Relaxed structures from a DFT study of SiBrCl2 adsorbed on Si-terminated C54-TiSi2(111)

They can include metastable forms and reference structures, such as a clean host or a free molecule. Learned potentials proposed many of the starting structures, and made any amorphous part.

A slab (BrCl2Si49Ti24), relaxed in rev-vdW-DF2 with the first 30 atoms held:
76
Lattice="11.8869 0 0 -3.2621 11.4608 0 0 0 22.5" pbc="T T F"
Si 0.07 2.651 6
Si 6.014 2.651 6
Si 2.945 6.471 6
Si 8.889 6.471 6
Si -0.123 10.292 6
Si 5.82 10.292 6
Si 3.042 1.896 6.934
Si 8.986 1.896 6.934
Si -0.026 5.716 6.934
Si 5.917 5.716 6.934
Si 2.849 9.536 6.934
Si 8.792 9.536 6.934
Ti 5.072 0.384 7.256
Ti 11.016 0.384 7.256
Ti 2.004 4.204 7.256
Ti 7.947 4.204 7.256
Ti -1.065 8.024 7.256
Ti 4.879 8.024 7.256
Ti -0.968 3.448 8.19
Ti 4.975 3.448 8.19
Ti 1.907 7.269 8.19
Ti 7.85 7.269 8.19
Ti -1.162 11.089 8.19
Ti 4.782 11.089 8.19
Si 1.062 1.936 8.512
Si 7.005 1.936 8.512
Si 3.937 5.757 8.512
Si 9.88 5.757 8.512
Si 0.868 9.577 8.512
Si 6.812 9.577 8.512
Si -2.155 8.865 9.44
Si 3.995 1.211 9.457
Si 9.937 1.211 9.459
Si 0.929 5.032 9.459
Si 6.864 5.024 9.457
Si 3.806 8.853 9.456
Si 2.924 3.456 9.738
Si 8.858 3.45 9.731
Si -0.154 7.275 9.733
Si 5.801 7.276 9.735
Si 2.726 11.093 9.734
Si 8.67 11.104 9.732
Si -0.047 2.694 10.541
Si 5.884 2.695 10.543
Si 2.839 6.526 10.53
Si 8.769 6.534 10.526
Si -0.253 10.345 10.546
Si 5.698 10.344 10.539
Ti 1.99 1.186 11.123
Ti 7.935 1.185 11.127
Ti -1.083 4.99 11.104
Ti 4.869 5.006 11.143
Ti 1.804 8.824 11.121
Ti 7.74 8.83 11.135
Ti 4.92 0.442 11.898
Ti 10.878 0.445 11.902
Ti 1.866 4.269 11.902
Ti 7.799 4.262 11.902
Ti -1.201 8.075 11.946
Ti 4.736 8.094 11.893
Si -2.291 10.403 12.239
Si 3.811 2.744 12.266
Si 9.756 2.747 12.254
Si 0.721 6.553 12.252
Si 6.694 6.578 12.261
Si 3.614 10.392 12.27
Si 0.196 2.631 12.903
Si 6.145 2.601 12.905
Si 9.02 6.396 12.869
Si 3.048 6.453 12.893
Si 0.069 10.182 12.931
Si 5.954 10.248 12.899
Si -0.924 7.75 14.496
Cl -0.707 5.856 15.408
Br 0.9 8.887 15.463
Cl 9.402 8.627 15.619

A slab (BrCl2Si49Ti24), relaxed in rev-vdW-DF2 with the first 30 atoms held:
76
Lattice="11.8869 0 0 -3.2621 11.4608 0 0 0 22.5" pbc="T T F"
Si 0.07 2.651 6
Si 6.014 2.651 6
Si 2.945 6.471 6
Si 8.889 6.471 6
Si -0.123 10.292 6
Si 5.82 10.292 6
Si 3.042 1.896 6.934
Si 8.986 1.896 6.934
Si -0.026 5.716 6.934
Si 5.917 5.716 6.934
Si 2.849 9.536 6.934
Si 8.792 9.536 6.934
Ti 5.072 0.384 7.256
Ti 11.016 0.384 7.256
Ti 2.004 4.204 7.256
Ti 7.947 4.204 7.256
Ti -1.065 8.024 7.256
Ti 4.879 8.024 7.256
Ti -0.968 3.448 8.19
Ti 4.975 3.448 8.19
Ti 1.907 7.269 8.19
Ti 7.85 7.269 8.19
Ti -1.162 11.089 8.19
Ti 4.782 11.089 8.19
Si 1.062 1.936 8.512
Si 7.005 1.936 8.512
Si 3.937 5.757 8.512
Si 9.88 5.757 8.512
Si 0.868 9.577 8.512
Si 6.812 9.577 8.512
Si 9.926 1.224 9.439
Si 3.999 1.212 9.456
Si 0.926 5.031 9.457
Si 6.869 5.032 9.459
Si 3.795 8.844 9.457
Si -2.139 8.852 9.459
Si 2.92 3.452 9.734
Si 8.864 3.463 9.732
Si -0.145 7.276 9.738
Si 5.79 7.271 9.731
Si 2.732 11.096 9.735
Si 8.665 11.094 9.734
Si -0.06 2.704 10.544
Si 5.891 2.703 10.54
Si 2.815 6.516 10.543
Si 8.772 6.514 10.541
Si -0.23 10.346 10.53
Si 5.7 10.355 10.527
Ti 1.997 1.184 11.121
Ti 7.934 1.19 11.134
Ti -1.079 5.005 11.123
Ti 4.866 5.004 11.127
Ti 1.8 8.826 11.143
Ti 7.735 8.811 11.104
Ti 10.879 0.434 11.945
Ti 4.93 0.453 11.894
Ti 1.852 4.262 11.897
Ti 7.81 4.265 11.902
Ti -1.203 8.089 11.902
Ti 4.731 8.082 11.902
Si 9.789 2.761 12.24
Si 3.808 2.751 12.271
Si 0.743 6.564 12.266
Si 6.689 6.566 12.253
Si -2.348 10.373 12.255
Si 3.628 10.398 12.26
Si 0.262 2.545 12.929
Si 6.148 2.606 12.9
Si 3.077 6.42 12.905
Si 9.016 6.45 12.904
Si 5.955 10.213 12.87
Si -0.021 10.273 12.893
Si 11.148 0.121 14.498
Cl 8.1 9.695 15.423
Br 1.08 1.262 15.472
Cl 9.578 1.005 15.604

A slab (BrCl2Si49Ti24), relaxed in rev-vdW-DF2 with the first 30 atoms held:
76
Lattice="11.8869 0 0 -3.2621 11.4608 0 0 0 22.5" pbc="T T F"
Si 0.07 2.651 6
Si 6.014 2.651 6
Si 2.945 6.471 6
Si 8.889 6.471 6
Si -0.123 10.292 6
Si 5.82 10.292 6
Si 3.042 1.896 6.934
Si 8.986 1.896 6.934
Si -0.026 5.716 6.934
Si 5.917 5.716 6.934
Si 2.849 9.536 6.934
Si 8.792 9.536 6.934
Ti 5.072 0.384 7.256
Ti 11.016 0.384 7.256
Ti 2.004 4.204 7.256
Ti 7.947 4.204 7.256
Ti -1.065 8.024 7.256
Ti 4.879 8.024 7.256
Ti -0.968 3.448 8.19
Ti 4.975 3.448 8.19
Ti 1.907 7.269 8.19
Ti 7.85 7.269 8.19
Ti -1.162 11.089 8.19
Ti 4.782 11.089 8.19
Si 1.062 1.936 8.512
Si 7.005 1.936 8.512
Si 3.937 5.757 8.512
Si 9.88 5.757 8.512
Si 0.868 9.577 8.512
Si 6.812 9.577 8.512
Si 3.788 8.865 9.442
Si 3.993 1.212 9.458
Si 9.939 1.21 9.459
Si 0.92 5.025 9.456
Si 6.873 5.031 9.459
Si -2.139 8.853 9.455
Si 2.914 3.45 9.73
Si 8.867 3.455 9.739
Si -0.143 7.276 9.734
Si 5.786 7.275 9.734
Si 2.727 11.103 9.735
Si 8.671 11.093 9.735
Si -0.059 2.696 10.543
Si 5.896 2.691 10.541
Si 2.823 6.533 10.53
Si 8.784 6.525 10.528
Si -0.247 10.344 10.54
Si 5.697 10.338 10.533
Ti 1.99 1.185 11.126
Ti 7.934 1.18 11.131
Ti -1.074 5.006 11.142
Ti 4.859 4.99 11.1
Ti 1.793 8.828 11.128
Ti 7.75 8.823 11.121
Ti 10.871 0.447 11.897
Ti 4.923 0.451 11.9
Ti 1.854 4.266 11.9
Ti 7.809 4.269 11.902
Ti -1.208 8.093 11.894
Ti 4.742 8.075 11.953
Si 6.664 6.553 12.248
Si 3.614 10.398 12.245
Si 9.754 2.745 12.266
Si 3.808 2.752 12.257
Si 0.755 6.579 12.261
Si -2.332 10.39 12.275
Si 0.203 2.606 12.905
Si 6.135 2.635 12.903
Si 3.083 6.398 12.88
Si 8.99 6.451 12.891
Si 0.009 10.245 12.9
Si 5.961 10.237 12.894
Si 5.131 7.703 14.505
Cl 5.114 5.761 15.36
Cl 6.883 8.507 15.418
Br 3.487 8.783 15.696

A slab (BrCl2Si49Ti24), relaxed in rev-vdW-DF2 with the first 30 atoms held:
76
Lattice="11.8869 0 0 -3.2621 11.4608 0 0 0 22.5" pbc="T T F"
Si 0.07 2.651 6
Si 6.014 2.651 6
Si 2.945 6.471 6
Si 8.889 6.471 6
Si -0.123 10.292 6
Si 5.82 10.292 6
Si 3.042 1.896 6.934
Si 8.986 1.896 6.934
Si -0.026 5.716 6.934
Si 5.917 5.716 6.934
Si 2.849 9.536 6.934
Si 8.792 9.536 6.934
Ti 5.072 0.384 7.256
Ti 11.016 0.384 7.256
Ti 2.004 4.204 7.256
Ti 7.947 4.204 7.256
Ti -1.065 8.024 7.256
Ti 4.879 8.024 7.256
Ti -0.968 3.448 8.19
Ti 4.975 3.448 8.19
Ti 1.907 7.269 8.19
Ti 7.85 7.269 8.19
Ti -1.162 11.089 8.19
Ti 4.782 11.089 8.19
Si 1.062 1.936 8.512
Si 7.005 1.936 8.512
Si 3.937 5.757 8.512
Si 9.88 5.757 8.512
Si 0.868 9.577 8.512
Si 6.812 9.577 8.512
Si 9.925 1.224 9.441
Si 3.999 1.212 9.456
Si 0.928 5.03 9.459
Si 6.868 5.032 9.457
Si 3.796 8.844 9.455
Si -2.138 8.851 9.459
Si 2.922 3.452 9.735
Si 8.864 3.463 9.734
Si -0.144 7.274 9.739
Si 5.79 7.271 9.729
Si 2.732 11.096 9.733
Si 8.663 11.094 9.736
Si -0.053 2.695 10.534
Si 5.889 2.705 10.539
Si 2.816 6.516 10.543
Si 8.772 6.511 10.541
Si -0.228 10.343 10.528
Si 5.697 10.359 10.538
Ti 2.001 1.18 11.123
Ti 7.929 1.191 11.124
Ti -1.076 4.999 11.132
Ti 4.865 5.005 11.126
Ti 1.804 8.828 11.145
Ti 7.735 8.812 11.1
Ti 4.936 0.449 11.896
Ti 1.861 4.266 11.898
Ti 7.798 4.271 11.9
Ti -1.203 8.088 11.902
Ti 4.731 8.083 11.899
Ti 10.875 0.434 11.951
Si 9.75 2.758 12.24
Si 3.808 2.747 12.274
Si 0.744 6.565 12.266
Si 6.687 6.572 12.252
Si -2.351 10.371 12.256
Si 3.651 10.4 12.257
Si 0.212 2.595 12.893
Si 6.148 2.604 12.899
Si 3.079 6.425 12.905
Si 9.012 6.454 12.904
Si 5.987 10.187 12.897
Si -0.022 10.273 12.89
Si 11.224 0.105 14.51
Cl 1.126 0.783 15.448
Br 7.777 9.456 15.448
Cl 9.766 1.181 15.602

A slab (BrCl2Si49Ti24), relaxed in rev-vdW-DF2 with the first 30 atoms held:
76
Lattice="11.8869 0 0 -3.2621 11.4608 0 0 0 22.5" pbc="T T F"
Si 0.07 2.651 6
Si 6.014 2.651 6
Si 2.945 6.471 6
Si 8.889 6.471 6
Si -0.123 10.292 6
Si 5.82 10.292 6
Si 3.042 1.896 6.934
Si 8.986 1.896 6.934
Si -0.026 5.716 6.934
Si 5.917 5.716 6.934
Si 2.849 9.536 6.934
Si 8.792 9.536 6.934
Ti 5.072 0.384 7.256
Ti 11.016 0.384 7.256
Ti 2.004 4.204 7.256
Ti 7.947 4.204 7.256
Ti -1.065 8.024 7.256
Ti 4.879 8.024 7.256
Ti -0.968 3.448 8.19
Ti 4.975 3.448 8.19
Ti 1.907 7.269 8.19
Ti 7.85 7.269 8.19
Ti -1.162 11.089 8.19
Ti 4.782 11.089 8.19
Si 1.062 1.936 8.512
Si 7.005 1.936 8.512
Si 3.937 5.757 8.512
Si 9.88 5.757 8.512
Si 0.868 9.577 8.512
Si 6.812 9.577 8.512
Si 9.925 1.225 9.442
Si 3.998 1.213 9.455
Si 0.927 5.031 9.459
Si 6.868 5.032 9.458
Si 3.796 8.845 9.456
Si -2.139 8.851 9.459
Si 2.921 3.453 9.735
Si 8.864 3.463 9.736
Si -0.145 7.276 9.739
Si 5.789 7.271 9.731
Si 2.732 11.097 9.734
Si 8.661 11.095 9.734
Si -0.053 2.699 10.533
Si 5.89 2.704 10.54
Si 2.816 6.517 10.543
Si 8.772 6.512 10.541
Si -0.227 10.346 10.528
Si 5.698 10.353 10.53
Ti 2.001 1.183 11.121
Ti 7.931 1.188 11.129
Ti -1.078 5.001 11.131
Ti 4.865 5.006 11.126
Ti 1.801 8.827 11.141
Ti 7.734 8.81 11.1
Ti 4.929 0.453 11.893
Ti 1.86 4.268 11.897
Ti 7.798 4.272 11.9
Ti -1.203 8.09 11.902
Ti 4.729 8.087 11.901
Ti 10.88 0.435 11.953
Si 9.751 2.758 12.245
Si -2.348 10.373 12.247
Si 3.806 2.751 12.275
Si 0.743 6.566 12.266
Si 6.683 6.573 12.257
Si 3.63 10.4 12.261
Si 0.211 2.598 12.895
Si 6.147 2.605 12.9
Si 3.078 6.427 12.905
Si 9.009 6.456 12.903
Si 5.958 10.22 12.88
Si -0.021 10.272 12.891
Si 11.276 0.061 14.503
Cl 1.147 0.862 15.41
Cl 7.996 9.582 15.359
Br 9.64 1.147 15.699
